Relaxed surfaces of ScMgIn (P-62m)

Miller indices refer to the conventional cell with roughly a = 7.2 Å, c = 4.4 Å. A slab's termination, or an adsorbate's site, needn't be the most stable one. Unless it was free, the lattice is the bulk crystal's, which may come from another functional.

A (10-10) slab (6 In, 6 Mg and 6 Sc atoms), relaxed in r2SCAN with the first 8 atoms held:
18
Lattice="4.4882 0 0 0 7.2696 0 0 0 26.924" pbc="T T F"
Mg 2.244 1.867 11.647
In 0 3.635 11.647
Sc 0 6.815 11.647
Mg 2.244 4.519 13.178
In 2.244 0 13.746
Sc 0 2.045 14.402
Sc 0 5.679 15.188
In 2.244 3.635 15.844
In 2.244 3.384 7.558
Sc 0 5.353 8.398
Sc 0 2.012 9.051
In 2.244 0.016 9.316
Mg 2.244 4.541 10.209
Mg 2.244 0.783 16.437
Sc 0 3.126 17.653
In 0 0.045 18.131
Mg 2.244 5.38 18.253
Mg 2.244 1.725 19.29

A (10-10) slab (12 In, 12 Mg and 12 Sc atoms), relaxed in r2SCAN with the first 14 atoms held:
36
Lattice="4.4882 0 0 0 14.5392 0 0 0 27.4913" pbc="T T F"
Mg 2.244 1.867 12.214
In 0 3.635 12.214
Sc 0 6.815 12.214
Mg 2.244 9.136 12.214
In 0 10.904 12.214
Sc 0 14.085 12.214
Mg 2.244 4.519 13.746
Mg 2.244 11.788 13.746
In 2.244 0 14.313
In 2.244 7.27 14.313
Sc 0 2.045 14.969
Sc 0 9.314 14.969
Sc 0 5.679 15.756
Sc 0 12.949 15.756
Mg 2.244 0.489 7.388
In 2.244 11.102 7.849
In 2.244 3.464 8.061
Sc 0 12.911 8.82
Sc 0 5.479 8.918
Sc 0 1.895 9.436
Sc 0 9.414 9.519
In 2.244 7.364 9.861
In 2.244 14.467 10.188
Mg 2.244 4.563 10.732
Mg 2.244 11.69 10.672
In 2.244 3.653 16.374
In 2.244 10.866 16.46
Mg 2.244 0.862 16.973
Mg 2.244 8.022 17.071
Sc 0 3.238 18.191
Sc 0 10.169 18.227
Mg 2.244 12.839 18.551
In 0 0.192 18.662
In 0 7.216 18.68
Mg 2.244 5.342 18.841
Mg 2.244 1.868 19.827

A (11-21) slab (12 In, 12 Mg and 12 Sc atoms), relaxed in r2SCAN with the first 18 atoms held:
36
Lattice="8.5435 0 0 -0.735 8.5118 0 0 0 24.8246" pbc="T T F"
Mg 2.784 3.035 10.275
In 4.716 5.14 10.313
Sc 0.618 0.674 10.666
Mg 7.399 5.8 11.038
Mg 5.142 7.871 11.038
Sc 6.069 2.541 11.549
Sc 2.009 6.265 11.549
In 3.537 0.751 11.725
In 0.444 3.588 11.725
Mg 5.142 5.605 13.099
In 7.073 7.711 13.138
Sc 2.976 3.244 13.491
Mg 8.235 1.929 13.863
Mg 1.213 8.371 13.863
Sc 5.102 0.323 14.373
Sc -0.117 5.111 14.373
In 5.894 3.321 14.55
In 2.802 6.158 14.55
Mg 0.466 0.508 7.378
In 2.292 2.498 7.49
Mg 5.027 3.246 8
Mg 2.802 5.287 8
Sc 6.078 6.625 8.183
Sc 3.612 0.083 8.808
In 6.593 1.024 8.789
Sc -0.228 3.606 8.808
In 0.453 6.657 8.789
In 1.728 1.884 16.013
Mg 7.569 8.25 16.09
Sc 5.38 5.864 16.223
Mg 4.365 2.583 16.955
Sc 7.542 2.892 16.96
Mg 2.198 4.571 16.955
Sc 2.232 7.763 16.96
In 5.817 0.191 17.36
In -0.31 5.812 17.36

A (20-21) slab (24 In, 24 Mg and 24 Sc atoms), relaxed in r2SCAN with the first 34 atoms held:
72
Lattice="11.5509 0 0 -4.5752 13.8006 0 0 0 25.2086" pbc="T T F"
In 8.72 6.72 10.886
In 6.432 13.62 10.886
Sc 0.199 6.049 10.994
Sc -2.088 12.95 10.994
Mg 4.119 2.297 11.281
In 6.976 2.313 11.316
Sc 5.975 5.332 11.316
Mg 1.831 9.197 11.281
In 4.688 9.213 11.316
Sc 3.687 12.232 11.316
Mg 9.276 4.007 11.351
Mg 6.988 10.907 11.351
Sc 0.914 2.457 11.638
Sc -1.373 9.357 11.638
In 2.944 4.805 11.745
In 0.657 11.706 11.745
Mg 9.276 1.212 12.604
Mg 6.988 8.113 12.604
In 2.944 0.976 13.463
In 0.657 7.876 13.463
Sc 5.975 0.305 13.571
Sc 3.687 7.206 13.571
In -1.087 3.469 13.893
Mg 7.607 3.453 13.858
Mg 1.213 5.163 13.928
Sc -2.088 6.488 13.893
In -3.375 10.369 13.893
Mg 5.319 10.353 13.858
Mg -1.075 12.063 13.928
Sc -4.376 13.388 13.893
Sc 4.402 3.613 14.215
Sc 2.115 10.514 14.215
In 6.432 5.962 14.322
In 4.144 12.862 14.322
Mg -2.458 12.779 7.719
In 5.333 5.734 8.173
Mg 0.309 1.184 8.31
In 3.01 12.477 8.26
Mg 3.394 9.681 8.541
Mg 5.481 2.929 8.573
Mg -1.636 7.904 8.572
Sc 5.885 11.871 8.621
Sc 8.037 4.849 8.735
In 1.106 7.862 8.701
In 3.07 1.365 8.85
Sc 2.324 4.267 8.893
Sc 0.216 10.748 8.921
In -0.674 3.736 9.045
In -2.901 10.404 9.029
Sc 8.894 1.211 9.253
Sc 6.673 8.117 9.27
Mg 5.588 0.037 9.794
Mg 3.492 6.959 9.98
Mg 1.218 2.377 15.232
Mg -0.907 9.371 15.405
Sc 9.5 1.475 15.948
Sc 7.32 8.274 15.953
In 6.446 2.285 16.161
In 4.332 8.958 16.189
Sc 3.74 0.896 16.314
Sc 1.61 7.378 16.287
In 0.287 11.917 16.378
In 2.618 4.532 16.503
Sc 8.107 4.851 16.475
Mg -2.612 11.731 16.608
Sc 5.603 11.807 16.598
Mg -0.273 4.623 16.695
Mg 4.796 6.199 16.653
Mg 2.596 13.441 16.875
In 0.445 0.277 17.01
In -1.664 7.1 16.964
Mg 2.521 10.594 17.473

A (11-20) slab (9 In, 9 Mg and 9 Sc atoms), relaxed in r2SCAN with the first 9 atoms held:
27
Lattice="4.4882 0 0 0 12.5913 0 0 0 24.8218" pbc="T T F"
Mg 2.244 1.531 11.085
Mg 2.244 11.06 11.085
In 0 0 11.969
In 2.244 4.197 11.969
In 2.244 8.394 11.969
Sc 0 6.296 12.423
Sc 0 2.754 13.559
Sc 0 9.837 13.559
Mg 2.244 0 13.737
Mg 2.244 4.602 7.539
Mg 2.244 7.989 7.539
In 0 6.296 8.249
In 2.244 1.851 8.26
In 2.244 10.74 8.26
Sc 0 0 8.999
Sc 0 3.521 9.778
Sc 0 9.07 9.778
Mg 2.244 6.296 10.065
Mg 2.244 4.719 14.754
Mg 2.244 7.873 14.754
In 0 6.296 15.57
In 2.244 2.032 15.819
In 2.244 10.559 15.819
Sc 0 0 15.856
Sc 0 3.636 16.857
Sc 0 8.955 16.857
Mg 2.244 6.296 17.493

A (21-31) slab (15 In, 15 Mg and 15 Sc atoms), relaxed in r2SCAN with the first 17 atoms held:
45
Lattice="8.5435 0 0 1.6228 11.4363 0 0 0 25.149" pbc="T T F"
Sc 8.427 10.384 10.998
In 6.63 2.033 11.304
Sc 3.711 0.974 11.392
In 4.716 6.376 11.655
Mg 5.142 9.201 11.683
In 2.802 10.72 12.005
Mg 2.784 4.327 12.138
Mg 7.399 7.195 12.195
Sc 2.009 7.771 12.574
Sc 0.618 2.135 13.1
In 8.987 5.221 13.407
Sc 6.069 4.163 13.494
Mg 5.877 0.953 13.786
In 7.073 9.565 13.757
In 3.537 2.472 14.107
Mg 5.142 7.515 14.24
Mg 9.757 10.383 14.297
In 9.873 11.388 7.501
Mg 8.562 2.872 7.628
In 7.83 5.7 7.665
Mg 8.165 9.188 7.722
Mg 2.467 0.6 7.884
Sc 5.776 1.168 8.635
In 5.828 10.223 9.121
Sc 6.021 7.338 9.198
Sc 2.837 9.368 9.329
In 2.558 3.103 9.391
Mg 2.823 5.996 9.392
Mg 5.302 4.197 9.779
In 9.037 7.501 9.891
Mg 0.45 1.146 10.038
Sc 8.402 4.49 10.545
Sc 4.359 10.972 14.572
Sc 3.035 5.309 15.151
Sc 8.374 7.409 15.449
In 2.716 8.304 15.602
In 7.931 1.437 15.883
Mg 8.342 4.268 16.087
In 5.876 5.706 16.341
Sc 5.234 2.722 16.526
Mg 2.043 2.369 16.602
Mg 7.768 10.667 16.583
Sc 5.36 8.743 16.922
Sc 2.516 10.679 17.27
In 3.638 0.197 17.514

A (30-31) slab (36 In, 36 Mg and 36 Sc atoms), relaxed in r2SCAN with the first 40 atoms held:
108
Lattice="7.2696 0 0 0 29.7274 0 0 0 26.3061" pbc="T T F"
In 0 8.131 11.252
Sc 4.089 8.131 11.252
Sc 0.454 22.995 11.252
In 3.635 22.995 11.252
Mg 6.386 5.45 11.689
Mg 2.751 20.314 11.689
Sc 1.59 2.899 11.846
Sc 5.225 17.763 11.846
In 0 0.255 12.203
In 3.635 5.21 12.203
Mg 1.768 10.164 12.203
In 3.635 15.119 12.203
In 0 20.073 12.203
Mg 5.403 25.028 12.203
Sc 5.225 2.566 12.559
Sc 1.59 17.429 12.559
Mg 2.751 0.015 12.716
Mg 6.386 14.879 12.716
In 0 12.197 13.153
Sc 4.089 12.197 13.153
Sc 0.454 27.061 13.153
In 3.635 27.061 13.153
Mg 6.386 9.516 13.59
Mg 2.751 24.379 13.59
Sc 1.59 6.965 13.747
Sc 5.225 21.828 13.747
In 0 4.321 14.104
In 3.635 9.275 14.104
Mg 1.768 14.23 14.104
In 3.635 19.185 14.104
In 0 24.139 14.104
Mg 5.403 29.094 14.104
Sc 5.225 6.631 14.46
Sc 1.59 21.495 14.46
Mg 2.751 4.081 14.617
Mg 6.386 18.944 14.617
Sc 0.454 1.399 15.054
In 3.635 1.399 15.054
In 0 16.263 15.054
Sc 4.089 16.263 15.054
In 7.241 29.588 7.303
Mg 6.411 26.954 7.756
Sc 4.244 29.415 7.754
Mg 2.888 12.788 8.04
In 3.597 7.239 8.279
In 0.012 11.939 8.29
In 7.202 21.957 8.28
In 3.566 26.634 8.251
Mg 1.701 1.913 8.367
Sc 5.265 9.646 8.376
Sc 1.531 24.382 8.403
Mg 5.329 16.691 8.553
Mg 6.355 6.644 8.707
Mg 2.683 21.382 8.724
Sc 1.648 9.41 8.939
Sc 5.295 24.129 8.96
In 7.218 3.967 9.376
Mg 2.731 15.868 9.444
In 3.488 18.66 9.437
Sc 4.201 4.124 9.505
Sc 0.523 18.898 9.551
Mg 6.393 1.313 9.692
Sc 1.566 28.56 9.828
Sc 5.275 13.641 10.057
Mg 1.773 6.079 10.177
Mg 5.362 20.843 10.177
In 3.664 1.175 10.261
In 3.667 11.113 10.349
In 0.072 15.963 10.276
In 0.001 25.956 10.339
Sc 5.233 28.219 10.671
Mg 6.48 10.861 10.825
Sc 1.568 13.301 10.768
Mg 2.804 25.725 10.821
Mg 6.439 13.533 15.485
Sc 5.203 25.956 15.538
Mg 2.846 28.397 15.481
Sc 1.598 11.039 15.636
In 0.029 8.355 16.045
In 3.636 13.301 15.967
In 3.706 23.295 16.03
In 0.032 28.145 15.957
Mg 5.408 3.452 16.129
Mg 1.727 18.415 16.129
Sc 1.64 25.617 16.249
Sc 5.2 10.698 16.478
Mg 2.758 8.218 16.614
Sc 0.566 5.406 16.802
Sc 4.158 20.359 16.755
In 3.583 5.563 16.931
In 7.122 20.597 16.869
Mg 6.366 23.39 16.862
Sc 1.66 15.129 17.346
Sc 5.283 0.121 17.367
Mg 2.721 2.887 17.599
Mg 6.318 17.876 17.582
Mg 1.694 22.567 17.753
Mg 5.335 7.618 17.939
Sc 5.166 14.875 17.903
Sc 1.63 29.612 17.93
In 7.231 2.292 18.027
In 3.567 17.301 18.026
In 3.647 27.319 18.016
In 7.2 12.624 18.055
Mg 6.523 26.47 18.266
Mg 2.776 12.304 18.55
Sc 0.61 9.843 18.552
In 3.606 9.67 19.003

A (21-30) slab (15 In, 15 Mg and 15 Sc atoms), relaxed in r2SCAN with the first 14 atoms held:
45
Lattice="4.4882 0 0 0 19.2336 0 0 0 26.0045" pbc="T T F"
Sc 0 4.465 11.119
In 0 13.738 11.416
In 2.244 9.617 12.209
Sc 0 16.744 12.457
Mg 2.244 2.71 12.638
In 2.244 5.495 13.002
Sc 0 7.642 13.052
Mg 2.244 14.072 13.152
Mg 2.244 18.937 13.217
Sc 0 11.334 13.498
In 0 1.374 13.795
In 2.244 16.486 14.589
Sc 0 4.379 14.837
Mg 2.244 9.58 15.017
In 2.244 15.299 7.403
Mg 2.244 8.44 7.933
Sc 0 2.925 8.061
In 2.244 11.322 8.077
Mg 2.244 0.177 8.191
Mg 2.244 5.162 8.304
Sc 0 13.344 8.429
Sc 0 16.849 8.815
In 0 6.818 8.914
In 2.244 2.69 9.831
Sc 0 9.883 9.929
Mg 2.244 15.065 10.265
In 2.244 17.849 10.612
Sc 0 0.72 10.651
Mg 2.244 7.173 10.713
Mg 2.244 12.06 10.818
Sc 0 14.507 15.185
Mg 2.244 1.679 15.495
In 2.244 12.44 15.495
Mg 2.244 6.53 15.693
Sc 0 18.106 15.86
In 0 8.223 16.218
Sc 0 11.135 16.925
In 2.244 4.03 17.185
Sc 0 1.978 17.486
Mg 2.244 15.968 17.528
In 2.244 19.032 17.67
Sc 0 5.783 17.93
Mg 2.244 8.822 18.058
In 0 14.036 18.125
Mg 2.244 12.35 18.721
